Relaxed structures from a DFT study of these cases:
- the reaction Hf(OiPr)3* + iPrOH(g) → Hf(OiPr)4* + H* (on O) at a top Hf atom (originally bonded to 6 O) on bare monoclinic HfO2(-111)
- the reaction Hf(OiPr)4* + 4 H* (on O) → Hf vacancy holding 4 H + Hf(OiPr)4(g) at a top Hf atom (originally bonded to 6 O) on bare monoclinic HfO2(-111)
- the reaction Hf* + 4 iPrOH(g) → Hf vacancy holding 4 H + Hf(OiPr)4(g) at a top Hf atom (originally bonded to 6 O) on bare monoclinic HfO2(-111)
- the etch reaction HfO2(s) + 4 iPrOH(g) → Hf(OiPr)4(g) + 2 H2O(g) of bulk HfO2 (P21/c)
- a top Hf atom (originally bonded to 6 O) carrying 3 OiPr (the surface has 3 H on its O atoms) on bare monoclinic HfO2(-111)
- a top Hf atom (originally bonded to 6 O) carrying 4 OiPr (the surface has 4 H on its O atoms) on bare monoclinic HfO2(-111)

They can include metastable forms and reference structures, such as a clean host or a free molecule. Learned potentials proposed many of the starting structures, and made any amorphous part.

A slab (C12H32Hf36O76), relaxed in r2SCAN+rVV10 with the first 36 atoms held:
156
Lattice="11.8704 0 0 -4.9449 11.0328 0 0 0 27.5" pbc="T T F"
O 7.925 3.174 6
O 2.319 6.852 6
O -3.286 10.529 6
O 10.59 0.415 6.448
O 4.985 4.093 6.448
O -0.62 7.771 6.448
O 4.385 0.5 6.553
O -1.22 4.177 6.553
O 5.045 7.855 6.553
O 8.164 0.628 6.949
Hf 9.442 2.306 6.904
O 2.559 4.306 6.949
Hf 3.837 5.984 6.904
O -3.046 7.983 6.949
Hf -1.768 9.662 6.904
O 1.771 1.988 7.136
O 8.036 5.665 7.136
O 2.431 9.343 7.136
Hf 3.791 2.556 7.16
Hf -1.815 6.234 7.16
Hf 4.451 9.911 7.16
Hf 6.25 0.095 7.445
Hf 0.579 0.316 7.425
Hf 0.645 3.773 7.445
Hf 6.844 3.994 7.425
Hf 6.91 7.45 7.445
Hf 1.239 7.671 7.425
O 5.826 2.099 7.943
O 0.221 5.776 7.943
O 6.486 9.454 7.943
O -0.571 2.208 8.154
O 5.695 5.886 8.154
O 0.089 9.564 8.154
O 8.513 3.061 8.492
O 2.908 6.738 8.492
O -2.697 10.416 8.492
O 3.737 2.896 9.132
O -1.862 6.565 9.128
O 4.384 10.263 9.136
O 6.646 0.166 9.498
O 1.033 3.857 9.495
O 7.287 7.535 9.497
O 0.237 0.274 9.723
O 6.488 3.939 9.742
O 0.889 7.616 9.735
Hf 5.523 2.014 10.048
Hf -0.128 5.684 10.041
Hf 6.115 9.402 10.043
O 4.22 0.44 10.192
O -1.389 4.097 10.226
O 4.872 7.776 10.212
Hf -0.28 2.235 10.261
Hf 5.968 5.915 10.254
Hf 0.388 9.602 10.264
Hf 8.528 3.496 10.527
Hf 2.921 7.213 10.48
Hf -2.662 10.91 10.49
O 9.662 1.678 10.596
O 4.025 5.35 10.559
O -1.557 9.032 10.575
Hf 2.772 3.745 10.738
Hf -2.836 7.453 10.704
Hf 8.377 0.095 10.816
O 8.028 5.527 11.015
O 1.767 1.854 11.06
O 2.422 9.191 11.071
O -3.975 9.295 11.248
O 7.229 1.897 11.286
O 1.603 5.576 11.294
O 4.515 2.906 11.646
O 5.158 10.217 11.644
O -1.091 6.548 11.656
O -0.223 2.633 12.307
O 5.998 6.302 12.304
O 0.393 10.094 12.263
O 8.648 3.651 12.639
O 3.252 7.198 12.576
O -2.355 10.939 12.617
H -1.06 2.531 12.814
O -3.2 7.353 12.772
O 8.022 0.009 12.93
O 2.421 3.689 12.88
Hf 7.721 5.398 13.184
Hf 2.048 5.682 13.335
Hf 2.05 9.176 13.329
Hf -3.605 9.35 13.288
Hf 1.405 1.752 13.374
O 0.885 7.475 13.496
O 0.266 0.058 13.563
Hf 7.69 2.049 13.572
Hf 4.49 3.199 13.611
Hf -1.13 7.007 13.597
O 5.685 1.478 13.721
Hf 5.137 10.514 13.715
O 6.44 3.862 13.799
Hf 4.978 7.172 13.791
O 6.369 8.712 13.758
Hf -0.526 10.874 13.833
O 9.773 1.54 13.86
O 0.214 5.316 14.25
O -1.724 8.936 14.178
O 3.875 5.338 14.274
O 3.882 8.919 14.285
O 3.278 1.683 14.361
O -2.471 5.694 14.441
H -0.01 4.412 14.544
O 0.952 9.955 14.771
O 0.367 2.463 14.924
O 6.558 6.285 14.895
H -2.199 4.963 15.131
H 6.319 5.519 15.427
O 8.098 2.024 15.621
Hf 10.489 2.075 15.776
O 5.468 10.921 15.794
H 7.572 9.021 15.945
H 5.364 1.923 16.24
O 10.01 4.037 16.163
H 6.002 3.585 16.321
H 5.416 8.072 16.356
H -3.888 10.704 16.42
C 7.434 9.802 16.7
C 6.011 2.603 16.801
H -0.643 6.418 16.774
H 8.667 6.356 16.766
H 1.985 10.989 16.801
C 7.425 2.05 16.885
C 5.952 10.111 16.879
H 4.07 9.041 17.002
C 5.138 8.843 17.08
H 1.625 2.901 17.306
C -1.879 4.753 17.401
H 7.836 4.945 17.432
H 0.265 5.018 17.363
C 7.434 0.651 17.479
H 8.01 2.717 17.535
C -0.634 5.617 17.52
C 8.72 5.579 17.531
H 8.458 0.309 17.633
O -0.783 1.902 17.642
H -4.01 9.416 17.629
H 1.869 1.238 17.838
H 5.594 2.711 17.804
H 5.842 10.729 17.772
H 5.354 8.436 18.071
C 1.549 2.231 18.163
H 10.003 4.006 18.203
H 6.924 0.643 18.446
H -0.579 6.082 18.507
H 8.685 6.056 18.513
C 0.118 2.183 18.685
H 2.231 2.571 18.946
H -0.126 3.178 19.09
H 0.281 0.181 19.488
C -0.038 1.174 19.814
H 10.79 1.117 20.132
H 0.572 1.461 20.674

A slab (C12H32Hf36O76), relaxed in r2SCAN+rVV10 with the first 36 atoms held:
156
Lattice="11.8704 0 0 -4.9449 11.0328 0 0 0 27.5" pbc="T T F"
O 7.925 3.174 6
O 2.319 6.852 6
O -3.286 10.529 6
O 10.59 0.415 6.448
O 4.985 4.093 6.448
O -0.62 7.771 6.448
O 4.385 0.5 6.553
O -1.22 4.177 6.553
O 5.045 7.855 6.553
O 8.164 0.628 6.949
Hf 9.442 2.306 6.904
O 2.559 4.306 6.949
Hf 3.837 5.984 6.904
O -3.046 7.983 6.949
Hf -1.768 9.662 6.904
O 1.771 1.988 7.136
O 8.036 5.665 7.136
O 2.431 9.343 7.136
Hf 3.791 2.556 7.16
Hf -1.815 6.234 7.16
Hf 4.451 9.911 7.16
Hf 6.25 0.095 7.445
Hf 0.579 0.316 7.425
Hf 0.645 3.773 7.445
Hf 6.844 3.994 7.425
Hf 6.91 7.45 7.445
Hf 1.239 7.671 7.425
O 5.826 2.099 7.943
O 0.221 5.776 7.943
O 6.486 9.454 7.943
O -0.571 2.208 8.154
O 5.695 5.886 8.154
O 0.089 9.564 8.154
O 8.513 3.061 8.492
O 2.908 6.738 8.492
O -2.697 10.416 8.492
O 3.736 2.895 9.131
O -1.863 6.565 9.129
O 4.386 10.262 9.137
O 6.646 0.164 9.497
O 1.033 3.857 9.495
O 7.288 7.536 9.497
O 0.237 0.272 9.724
O 6.488 3.94 9.741
O 0.889 7.617 9.735
Hf 5.524 2.014 10.047
Hf -0.13 5.685 10.041
Hf 6.115 9.403 10.045
O 4.221 0.439 10.194
O -1.389 4.098 10.227
O 4.872 7.777 10.214
Hf -0.281 2.234 10.259
Hf 5.969 5.916 10.255
Hf 0.388 9.602 10.265
Hf 8.527 3.497 10.529
Hf 2.921 7.214 10.48
Hf -2.661 10.906 10.49
O 9.66 1.678 10.593
O 4.025 5.351 10.559
O -1.558 9.031 10.574
Hf 2.772 3.747 10.735
Hf -2.836 7.451 10.708
Hf 8.379 0.094 10.816
O 8.026 5.528 11.017
O 1.769 1.852 11.059
O 2.422 9.192 11.072
O 7.23 1.896 11.279
O 1.604 5.579 11.291
O -3.976 9.292 11.253
O 4.516 2.907 11.641
O -1.091 6.549 11.659
O 5.164 10.222 11.651
O -0.228 2.616 12.301
O 5.998 6.303 12.305
O 0.392 10.089 12.266
O 8.649 3.654 12.641
O 3.248 7.202 12.578
O -2.357 10.935 12.617
H -1.06 2.518 12.818
O -3.2 7.348 12.779
O 8.028 0.01 12.93
O 2.42 3.69 12.872
Hf 7.716 5.396 13.19
Hf 2.045 5.682 13.332
Hf 2.05 9.175 13.332
Hf -3.605 9.348 13.293
Hf 1.412 1.749 13.36
O 0.882 7.473 13.513
O 0.27 0.056 13.591
Hf 7.689 2.045 13.568
Hf 4.489 3.201 13.606
Hf -1.133 6.999 13.602
O 5.681 1.477 13.718
Hf 5.136 10.519 13.726
O 6.436 3.863 13.796
Hf 4.977 7.172 13.792
O 6.367 8.711 13.763
Hf -0.525 10.874 13.837
O 9.78 1.551 13.882
O 0.201 5.295 14.215
O -1.725 8.933 14.181
O 3.87 5.336 14.27
O 3.883 8.922 14.288
O 3.275 1.684 14.356
H -0.01 4.381 14.491
O -2.48 5.693 14.462
O 0.955 9.957 14.774
O 0.373 2.491 14.896
O 6.537 6.274 14.908
H -2.216 4.962 15.144
H 6.283 5.488 15.405
O 8.002 1.938 15.603
Hf 10.534 2.068 15.789
O 5.449 10.924 15.819
H 7.44 8.926 15.972
H 5.293 2.608 16.055
O 9.994 4.001 16.189
H 5.201 8.11 16.433
H 6.657 0.652 16.455
H -3.912 10.574 16.468
C 7.123 1.619 16.686
H -0.596 6.398 16.693
C 7.352 9.705 16.736
C 6.026 2.661 16.864
H 6.453 3.665 16.896
H 8.704 6.295 16.856
C 5.896 10.111 16.92
H 1.815 2.933 17.058
H 3.945 9.182 17.083
H 0.358 4.987 17.176
C 4.998 8.908 17.152
C -1.774 4.728 17.418
C -0.52 5.587 17.424
H 2.097 1.26 17.529
O -0.56 1.915 17.585
H 7.961 4.921 17.685
C 8.844 5.56 17.651
H -4.119 9.285 17.663
H 8.722 0.73 17.833
H 5.477 2.485 17.792
H 5.838 10.753 17.801
C 1.808 2.245 17.905
C 7.94 1.481 17.959
H 5.197 8.499 18.146
H 8.412 2.433 18.221
H -1.689 3.989 18.223
H -0.372 6.04 18.407
C 0.428 2.188 18.546
H 2.555 2.566 18.636
H 8.917 6.088 18.605
H 7.309 1.17 18.794
H 0.216 3.18 18.979
H 0.643 0.176 19.304
C 0.37 1.168 19.674
H 11.233 1.118 20.091
H 1.064 1.435 20.473

A slab (C12H32Hf36O76), relaxed in r2SCAN+rVV10 with the first 36 atoms held:
156
Lattice="11.8704 0 0 -4.9449 11.0328 0 0 0 27.5" pbc="T T F"
O 7.925 3.174 6
O 2.319 6.852 6
O -3.286 10.529 6
O 10.59 0.415 6.448
O 4.985 4.093 6.448
O -0.62 7.771 6.448
O 4.385 0.5 6.553
O -1.22 4.177 6.553
O 5.045 7.855 6.553
O 8.164 0.628 6.949
Hf 9.442 2.306 6.904
O 2.559 4.306 6.949
Hf 3.837 5.984 6.904
O -3.046 7.983 6.949
Hf -1.768 9.662 6.904
O 1.771 1.988 7.136
O 8.036 5.665 7.136
O 2.431 9.343 7.136
Hf 3.791 2.556 7.16
Hf -1.815 6.234 7.16
Hf 4.451 9.911 7.16
Hf 6.25 0.095 7.445
Hf 0.579 0.316 7.425
Hf 0.645 3.773 7.445
Hf 6.844 3.994 7.425
Hf 6.91 7.45 7.445
Hf 1.239 7.671 7.425
O 5.826 2.099 7.943
O 0.221 5.776 7.943
O 6.486 9.454 7.943
O -0.571 2.208 8.154
O 5.695 5.886 8.154
O 0.089 9.564 8.154
O 8.513 3.061 8.492
O 2.908 6.738 8.492
O -2.697 10.416 8.492
O 3.737 2.901 9.131
O -1.859 6.569 9.127
O 4.386 10.268 9.135
O 6.647 0.169 9.499
O 1.035 3.859 9.494
O 7.288 7.536 9.495
O 0.236 0.275 9.722
O 6.486 3.94 9.743
O 0.889 7.619 9.735
Hf -0.126 5.685 10.04
Hf 6.116 9.401 10.039
Hf 5.522 2.017 10.05
O 4.219 0.439 10.18
O -1.389 4.098 10.211
O 4.871 7.776 10.197
Hf -0.279 2.237 10.26
Hf 5.967 5.917 10.256
Hf 0.388 9.605 10.266
Hf 8.532 3.497 10.526
Hf 2.923 7.218 10.481
Hf -2.661 10.916 10.49
O 9.667 1.675 10.604
O 4.03 5.349 10.574
O -1.556 9.035 10.585
Hf 2.771 3.744 10.74
Hf -2.834 7.456 10.699
Hf 8.377 0.094 10.813
O 8.027 5.526 11.011
O 1.758 1.857 11.062
O 2.423 9.195 11.068
O -3.977 9.298 11.241
O 7.233 1.903 11.285
O 1.607 5.583 11.291
O 4.494 2.88 11.646
O 5.155 10.201 11.646
O -1.094 6.542 11.654
O -0.213 2.676 12.303
O 6.012 6.344 12.304
O 0.405 10.119 12.261
O 8.708 3.656 12.634
O 3.261 7.214 12.576
O -2.348 10.948 12.615
H -1.056 2.642 12.799
O -3.192 7.363 12.765
O 8.028 0.015 12.929
O 2.42 3.7 12.883
Hf 7.733 5.392 13.169
Hf 2.052 5.695 13.327
Hf 2.059 9.183 13.332
Hf -3.601 9.361 13.273
Hf 1.402 1.766 13.381
O 0.259 0.073 13.536
O 0.883 7.487 13.475
Hf 7.699 2.069 13.555
Hf 4.489 3.214 13.612
O 6.432 3.874 13.636
Hf -1.129 7.019 13.591
Hf 5.138 10.536 13.71
O 5.693 1.494 13.764
Hf 4.993 7.169 13.805
O 6.398 8.734 13.835
Hf -0.517 10.891 13.836
O 9.76 1.538 13.899
O 0.211 5.333 14.242
O -1.73 8.944 14.182
O 3.884 5.35 14.253
O 3.9 8.913 14.301
O 3.271 1.689 14.359
O -2.483 5.721 14.462
H -0.023 4.438 14.555
O 0.952 9.949 14.768
O 0.353 2.454 14.933
O 6.586 6.242 14.888
H -2.195 4.99 15.143
H 7.135 6.806 15.441
O 8.07 2.188 15.601
Hf 10.489 2.081 15.814
O 5.419 10.922 15.803
H -3.998 9.849 15.966
H 5.285 2.593 16.099
H 6.22 4.13 16.089
O -1.796 4.068 16.179
H 5.596 8.923 16.17
C 6.042 3.196 16.621
H 6.44 0.412 16.706
C 5.828 9.865 16.684
C 7.314 2.378 16.805
H -0.39 6.365 16.754
H -2.857 6.574 16.831
C 7.327 9.917 16.914
H 1.647 2.923 17.178
H 0.418 4.907 17.338
C 7.01 1.022 17.412
C -1.742 4.804 17.403
H 7.997 5.219 17.359
H -4.264 10.857 17.382
H 7.966 2.94 17.489
C -0.431 5.57 17.504
C 8.936 5.745 17.539
H 7.654 9.088 17.547
H 7.934 0.495 17.641
H 5.622 3.429 17.602
O -0.725 1.911 17.666
H 3.979 9.682 17.76
H 1.995 1.335 17.852
C 5.029 9.882 17.972
C 1.622 2.333 18.095
H -1.792 4.073 18.219
H 6.438 1.132 18.337
H -0.33 6.033 18.488
H 8.911 6.165 18.547
H 5.123 10.848 18.467
H 5.394 9.104 18.647
C 0.206 2.274 18.66
H 2.302 2.777 18.826
H -0.047 3.285 19.015
H 0.389 0.321 19.584
C 0.111 1.34 19.859
H 10.963 1.324 20.25
H 0.781 1.674 20.654

A slab (C12H32Hf36O76), relaxed in r2SCAN+rVV10 with the first 36 atoms held:
156
Lattice="11.8704 0 0 -4.9449 11.0328 0 0 0 27.5" pbc="T T F"
O 7.925 3.174 6
O 2.319 6.852 6
O -3.286 10.529 6
O 10.59 0.415 6.448
O 4.985 4.093 6.448
O -0.62 7.771 6.448
O 4.385 0.5 6.553
O -1.22 4.177 6.553
O 5.045 7.855 6.553
O 8.164 0.628 6.949
Hf 9.442 2.306 6.904
O 2.559 4.306 6.949
Hf 3.837 5.984 6.904
O -3.046 7.983 6.949
Hf -1.768 9.662 6.904
O 1.771 1.988 7.136
O 8.036 5.665 7.136
O 2.431 9.343 7.136
Hf 3.791 2.556 7.16
Hf -1.815 6.234 7.16
Hf 4.451 9.911 7.16
Hf 6.25 0.095 7.445
Hf 0.579 0.316 7.425
Hf 0.645 3.773 7.445
Hf 6.844 3.994 7.425
Hf 6.91 7.45 7.445
Hf 1.239 7.671 7.425
O 5.826 2.099 7.943
O 0.221 5.776 7.943
O 6.486 9.454 7.943
O -0.571 2.208 8.154
O 5.695 5.886 8.154
O 0.089 9.564 8.154
O 8.513 3.061 8.492
O 2.908 6.738 8.492
O -2.697 10.416 8.492
O 3.735 2.897 9.132
O -1.866 6.569 9.127
O 4.39 10.263 9.139
O 6.649 0.173 9.497
O 1.033 3.844 9.496
O 7.289 7.54 9.499
O 0.245 0.273 9.722
O 6.487 3.94 9.742
O 0.889 7.622 9.739
Hf 5.518 2.016 10.047
Hf -0.131 5.684 10.039
Hf 6.119 9.399 10.049
O 4.216 0.439 10.173
O -1.388 4.093 10.229
O 4.872 7.781 10.22
Hf -0.289 2.232 10.251
Hf 5.971 5.922 10.256
Hf 0.393 9.608 10.269
Hf 8.524 3.504 10.528
Hf 2.916 7.214 10.493
Hf -2.654 10.889 10.475
O 9.65 1.683 10.576
O 4.028 5.353 10.556
O -1.55 9.032 10.589
Hf 2.776 3.764 10.738
Hf -2.834 7.446 10.722
Hf 8.384 0.1 10.812
O 8.023 5.531 11.015
O 1.779 1.84 11.075
O 2.429 9.204 11.066
O 7.223 1.901 11.293
O 1.595 5.576 11.278
O -3.972 9.294 11.266
O 4.511 2.903 11.649
O -1.11 6.523 11.644
O 5.185 10.244 11.655
O -0.239 2.532 12.295
O 5.997 6.308 12.304
O 0.417 10.171 12.254
O 8.649 3.659 12.638
O 3.245 7.203 12.576
O -2.368 10.945 12.608
H -1.059 2.445 12.839
O -3.197 7.341 12.791
O 8.049 0.03 12.926
O 2.401 3.681 12.86
Hf 7.716 5.406 13.199
Hf 1.465 1.704 13.261
Hf 1.955 5.678 13.345
Hf 2.071 9.194 13.311
Hf -3.586 9.334 13.314
O 0.875 7.556 13.38
Hf 7.676 2.055 13.541
Hf 4.47 3.227 13.613
Hf -1.073 6.932 13.6
O 0.312 0.077 13.727
Hf 5.156 10.51 13.733
O 5.68 1.504 13.794
O 6.431 3.871 13.773
Hf 4.952 7.154 13.784
O 6.37 8.717 13.757
Hf -0.511 10.866 13.849
O 9.789 1.56 13.886
O 0.191 5.341 14.165
O -1.71 8.947 14.178
O 3.253 1.689 14.346
O 3.851 5.322 14.272
O 3.895 8.93 14.277
O -2.511 5.69 14.496
H 0.238 3.628 14.662
O 0.976 9.962 14.77
O 0.319 2.653 14.86
O 6.518 6.276 14.911
H 9.629 4.979 15.159
H 6.272 5.496 15.421
O 8.062 1.971 15.613
Hf 10.379 2.067 15.821
O 5.347 10.926 15.845
H 7.229 8.84 16.04
H 5.535 3.058 16.06
O 9.939 3.974 16.311
H 6.553 0.86 16.433
H 4.949 8.12 16.491
H -0.371 6.234 16.646
H -4.046 10.443 16.579
C 7.144 1.747 16.696
C 7.161 9.608 16.815
C 6.215 2.931 16.904
H 8.939 6.396 16.928
H 1.88 2.777 16.971
H 6.795 3.849 17.018
C 5.727 10.097 16.961
H 0.455 4.747 17.113
H 3.725 9.263 17.063
C 4.761 8.944 17.183
H 2.075 1.086 17.43
C -0.335 5.443 17.399
O -0.541 1.862 17.52
C -1.673 4.727 17.497
H 7.502 9.154 17.749
H 8.598 0.609 17.816
C 1.843 2.084 17.812
H 5.602 2.785 17.796
C 9.063 5.705 17.764
H 5.686 10.749 17.836
H 8.119 5.18 17.916
C 7.932 1.461 17.961
H 4.899 8.554 18.194
H 8.529 2.331 18.252
H -1.622 4.013 18.33
H -0.078 5.898 18.358
C 0.468 2.099 18.468
H 2.613 2.361 18.537
H -2.597 6.286 18.665
H 7.262 1.221 18.789
H 0.309 3.103 18.893
H 0.6 0.087 19.249
C 0.375 1.094 19.607
H 11.242 1.095 20.036
H 1.088 1.342 20.397

A molecule (C12H28HfO4), relaxed in r2SCAN+rVV10:
45
C12H28HfO4
Hf -0.493 -0.309 0.076
O -1.312 -1.393 -1.285
C -1.492 -2.22 -2.406
C -1.488 -1.375 -3.67
C -0.414 -3.292 -2.432
H -2.474 -2.705 -2.307
H -1.691 -1.988 -4.55
H -0.512 -0.9 -3.796
H -2.245 -0.593 -3.607
H 0.571 -2.824 -2.511
H -0.549 -3.963 -3.283
H -0.441 -3.882 -1.516
O -1.437 -0.539 1.735
C -1.99 -0.304 3.004
C -1.051 -0.835 4.075
C -2.272 1.18 3.176
H -2.94 -0.855 3.062
H -1.482 -0.71 5.07
H -0.102 -0.295 4.037
H -0.85 -1.894 3.913
H -1.338 1.745 3.117
H -2.739 1.381 4.143
H -2.937 1.535 2.388
O 1.341 -0.832 0.28
C 2.676 -0.99 0.686
C 2.754 -0.993 2.204
C 3.527 0.108 0.071
H 3.025 -1.963 0.31
H 2.111 -1.771 2.617
H 2.42 -0.027 2.593
H 3.777 -1.167 2.543
H 3.194 1.083 0.434
H 3.435 0.097 -1.016
H 4.579 -0.02 0.332
O -0.549 1.539 -0.434
C -0.436 2.771 -1.099
C 1.011 3.235 -1.07
C -0.966 2.637 -2.518
H -1.054 3.5 -0.557
H 1.641 2.518 -1.602
H 1.118 4.212 -1.544
H 1.366 3.307 -0.041
H -1.998 2.282 -2.507
H -0.932 3.594 -3.04
H -0.361 1.916 -3.073
